Relaxed structures: R-3m NaErS2(10-14) on Fd-3m Si(110)

2 cells of NaErS2(10-14) on 3 of Si(110), with [1-210] along [1-10]; the film is strained by +2.4% and −1.9% in the plane and +0.1% along its normal. The learned potential PET-MAD placed the film on the substrate, for up to three pairs of terminations. DFT then relaxed up to 6 Å on each side of the interface, with the rest of the substrate held and the rest of the film rigid, and the same atoms of each slab alone.

The interface (14 Er, 6 H, 14 Na, 28 S and 72 Si atoms), relaxed in r2SCAN+rVV10:
134
Lattice="3.8403 0 0 0 16.293 0 0 0 56" pbc="T T F"
H 0.008 2.223 6.898
H 1.932 4.58 6.898
H 0.008 7.654 6.898
H 1.932 10.011 6.898
H 0.008 13.085 6.898
H 1.932 15.443 6.898
Si 1.927 0.02 8.114
Si 0.008 1.355 8.115
Si 1.927 5.451 8.114
Si 0.008 6.786 8.115
Si 1.927 10.882 8.114
Si 0.008 12.217 8.115
Si 0.006 2.723 10.014
Si 1.927 4.077 10.013
Si 0.006 8.154 10.014
Si 1.927 9.508 10.013
Si 0.006 13.585 10.014
Si 1.927 14.939 10.013
Si 1.922 0.004 11.928
Si 0.004 1.359 11.926
Si 1.922 5.435 11.928
Si 0.004 6.79 11.926
Si 1.922 10.866 11.928
Si 0.004 12.221 11.926
Si 0 2.716 13.841
Si 1.92 4.073 13.841
Si 0 8.146 13.841
Si 1.92 9.504 13.841
Si 0 13.578 13.841
Si 1.92 14.935 13.841
Si 1.92 0 15.761
Si 0 1.358 15.761
Si 1.92 5.431 15.761
Si 0 6.789 15.761
Si 1.92 10.862 15.761
Si 0 12.22 15.761
Si 0 2.716 17.681
Si 1.92 4.073 17.681
Si 0 8.146 17.681
Si 1.92 9.504 17.681
Si 0 13.578 17.681
Si 1.92 14.935 17.681
Si 1.92 0 19.602
Si 0 1.358 19.602
Si 1.92 5.431 19.602
Si 0 6.789 19.602
Si 1.92 10.862 19.602
Si 0 12.22 19.602
Si 0 2.716 21.522
Si 1.92 4.073 21.522
Si 0 8.146 21.522
Si 1.92 9.504 21.522
Si 0 13.578 21.522
Si 1.92 14.935 21.522
Si 1.92 0 23.442
Si 0 1.358 23.442
Si 1.92 5.431 23.442
Si 0 6.789 23.442
Si 1.92 10.862 23.442
Si 0 12.22 23.442
Si 1.919 9.49 25.343
Si 3.831 2.732 25.351
Si 1.921 4.09 25.392
Si 0.008 8.132 25.372
Si 3.83 13.574 25.397
Si 1.911 14.939 25.366
Si 1.858 0.05 27.237
Si 3.808 1.404 27.272
Si 0.083 6.777 27.288
Si 1.885 10.876 27.261
Si 2.001 5.412 27.371
Si 3.786 12.217 27.356
Si 1.991 9.149 28.773
Si 2.078 3.922 29.216
Si 3.524 13.724 29.159
Si 1.642 15.107 29.19
Si 0.127 2.574 29.283
Si 0.084 7.991 29.341
S 3.21 12.809 31.247
S 2.342 4.838 31.3
Na 0.659 10.451 31.824
Er 0.493 6.648 31.907
Na 1.206 2.21 31.988
Er 1.194 14.71 31.959
S 3.107 0.204 32.279
S 2.457 8.485 32.274
S 0.714 6.416 34.656
S 1.009 14.517 34.717
Er 2.906 0.153 34.894
Na 2.741 4.278 34.92
Er 2.663 8.341 34.892
S 0.958 2.101 34.976
S 0.771 10.272 34.983
Na 2.828 12.419 34.967
S 2.784 0.191 37.599
S 2.784 8.337 37.599
Er 0.864 2.147 37.688
Na 0.864 6.221 37.689
Er 0.864 10.294 37.688
Na 0.864 14.367 37.689
S 2.783 4.106 37.779
S 2.783 12.253 37.779
S 0.864 2.163 40.392
S 0.864 10.31 40.392
Na 2.784 0.047 40.481
Er 2.784 4.12 40.48
Na 2.784 8.193 40.481
Er 2.784 12.266 40.48
S 0.863 6.079 40.571
S 0.863 14.225 40.571
S 2.784 4.136 43.184
S 2.784 12.282 43.184
Na 0.864 2.019 43.274
Er 0.864 6.092 43.272
Na 0.864 10.165 43.274
Er 0.864 14.239 43.272
S 2.783 8.051 43.364
S 2.783 16.198 43.364
S 0.864 6.147 46.023
S 0.864 14.293 46.023
S 0.863 1.871 46.117
Na 2.783 4.023 46.123
Er 2.784 8.062 46.12
S 0.863 10.018 46.117
Na 2.783 12.169 46.123
Er 2.784 16.209 46.12
Er 0.864 2.034 48.761
Er 0.864 10.18 48.761
S 2.786 0.071 48.858
Na 0.867 5.97 48.925
S 2.786 8.218 48.858
Na 0.867 14.117 48.925
S 2.786 3.845 49.045
S 2.786 11.992 49.045

The strained slab of R-3m NaErS2(10-14) alone (14 Er, 14 Na and 28 S atoms), relaxed in r2SCAN+rVV10:
56
Lattice="3.8403 0 0 0 16.293 0 0 0 30.24" pbc="T T F"
S 2.773 4.539 6.618
S 2.773 12.685 6.618
Na 0.853 2.38 6.71
Na 0.853 10.526 6.71
S 2.773 0.102 6.803
S 2.773 8.249 6.803
Er 0.853 6.321 6.915
Er 0.853 14.468 6.915
Er 2.773 0.261 9.515
Na 2.773 4.297 9.501
S 0.853 6.479 9.513
Er 2.773 8.408 9.515
Na 2.773 12.443 9.501
S 0.853 14.625 9.513
S 0.853 2.148 9.611
S 0.853 10.295 9.611
S 2.773 0.26 12.237
S 2.773 8.406 12.237
Er 0.853 2.217 12.325
Na 0.853 6.29 12.326
Er 0.853 10.363 12.325
Na 0.853 14.437 12.326
S 2.772 4.176 12.417
S 2.772 12.322 12.417
S 0.853 2.232 15.03
S 0.853 10.379 15.03
Na 2.773 0.116 15.119
Er 2.773 4.189 15.118
Na 2.773 8.262 15.119
Er 2.773 12.336 15.118
S 0.852 6.148 15.209
S 0.852 14.295 15.209
S 2.773 4.205 17.822
S 2.773 12.351 17.822
Na 0.853 2.088 17.911
Er 0.853 6.162 17.91
Na 0.853 10.235 17.911
Er 0.853 14.308 17.91
S 2.772 8.121 18.002
S 2.772 16.267 18.002
S 0.853 6.216 20.661
S 0.853 14.363 20.661
S 0.852 1.941 20.755
Na 2.772 4.092 20.76
Er 2.773 8.132 20.758
S 0.852 10.087 20.755
Na 2.772 12.239 20.76
Er 2.773 16.278 20.758
Er 0.853 2.103 23.399
Er 0.853 10.25 23.399
S 2.775 0.141 23.495
S 2.775 8.287 23.495
Na 0.856 6.039 23.563
Na 0.856 14.186 23.563
S 2.775 3.914 23.683
S 2.775 12.061 23.683
